Relaxed crystal structures

Rb3As7 (R3m), relaxed in r2SCAN+rVV10:
{"group": "R3m", "cell": {"a": 10.17, "c": 12.21}, "sites": [["Rb", "9b", 0.1693, 0.8307, 0.271], ["As", "3a", 0, 0, 0.0894], ["As", "9b", 0.1223, 0.8777, 0], ["As", "9b", 0.083, 0.917, 0.8163]]}

Rb3As7 (R-3), relaxed in r2SCAN+rVV10:
{"group": "R-3", "cell": {"a": 12.912, "c": 13.79}, "sites": [["Rb", "18f", 0.2651, 0.9356, 0.1728], ["As", "6c", 0, 0, 0.3712], ["As", "18f", 0.1826, 0.1422, 0.291], ["As", "18f", 0.1242, 0.0977, 0.1274]]}

Rb3As7 (Cm), relaxed in r2SCAN+rVV10:
{"group": "Cm", "cell": {"a": 9.763, "b": 10.972, "c": 8.006, "beta": 124.01}, "sites": [["Rb", "4b", 0.0351, 0.2772, 0.3302], ["Rb", "2a", 0.4837, 0, 0.7695], ["As", "2a", 0.2344, 0, -0.0401], ["As", "2a", 0.215, 0, 0.2404], ["As", "4b", 0.9861, 0.1143, 0.6892], ["As", "2a", 0.9164, 0, 0.0613], ["As", "4b", 0.8452, 0.1712, 0.8371]]}

Rb3As7 (P1), relaxed in r2SCAN+rVV10:
{"group": "P1", "cell": {"a": 7.148, "b": 7.404, "c": 7.973, "alpha": 110.5, "beta": 111.24, "gamma": 97.18}, "sites": [["Rb", "1a", 0.754, 0.308, 0.428], ["Rb", "1a", 0.3322, 0.784, 0.4353], ["Rb", "1a", 0.4743, 0.4735, 0.8625], ["As", "1a", 0.2086, 0.2958, 0.0911], ["As", "1a", 0.2017, 0.2045, 0.3431], ["As", "1a", 0.8366, 0.1599, 0.8278], ["As", "1a", 0.1007, 0.9747, 0.788], ["As", "1a", 0.9231, 0.8873, 0.1341], ["As", "1a", 0.6491, 0.996, 0.9481], ["As", "1a", 0.0504, 0.7224, 0.8957]]}

Rb3As7 (P21/m), relaxed in r2SCAN+rVV10:
{"group": "P2_1/m", "cell": {"a": 7.898, "b": 7.657, "c": 11.45, "beta": 83.87}, "sites": [["Rb", "2e", 0.7584, 0.75, 0.9592], ["Rb", "2e", 0.6252, 0.75, 0.4175], ["Rb", "2e", 0.1148, 0.75, 0.6952], ["As", "2e", 0.9173, 0.25, 0.6164], ["As", "2e", 1.036, 0.25, 0.8013], ["As", "4f", 0.7321, 0.4995, 0.649], ["As", "2e", 0.7866, 0.25, 0.934], ["As", "4f", 0.5732, 0.4141, 0.8244]]}

Rb3As7 (Cc), relaxed in r2SCAN+rVV10:
{"group": "Cc", "cell": {"a": 12.906, "b": 9.523, "c": 11.218, "beta": 92.41}, "sites": [["Rb", "4a", 0.211, 0.9758, 0.188], ["Rb", "4a", 0.2888, 0.5316, 0.3062], ["Rb", "4a", -0.0024, 0.3367, 1.0152], ["As", "4a", 0.0986, 0.7525, 0.8557], ["As", "4a", 0.1641, 0.6466, 0.0399], ["As", "4a", 0.0503, 0.9848, 0.9227], ["As", "4a", 0.9321, 0.6399, 0.8343], ["As", "4a", 0.0241, 0.6942, 0.1627], ["As", "4a", 0.95, 0.9222, 0.083], ["As", "4a", 0.8652, 0.694, 0.0201]]}

Rb3As7 (Cc), relaxed in r2SCAN+rVV10:
{"group": "Cc", "cell": {"a": 9.833, "b": 10.998, "c": 12.22, "beta": 85.91}, "sites": [["Rb", "4a", 0.777, 0.0161, 0.185], ["Rb", "4a", 0.2652, 0.9512, 0.2883], ["Rb", "4a", 0.9136, 0.2413, 0.9563], ["As", "4a", -0.0039, 0.8473, 0.8749], ["As", "4a", 0.096, 0.919, 0.0388], ["As", "4a", 0.7602, 0.8308, 0.9431], ["As", "4a", 0.0799, 0.6421, 0.8712], ["As", "4a", 0.0132, 0.7662, 0.1626], ["As", "4a", 0.7858, 0.7029, 0.0945], ["As", "4a", -0.0091, 0.5769, 0.0453]]}
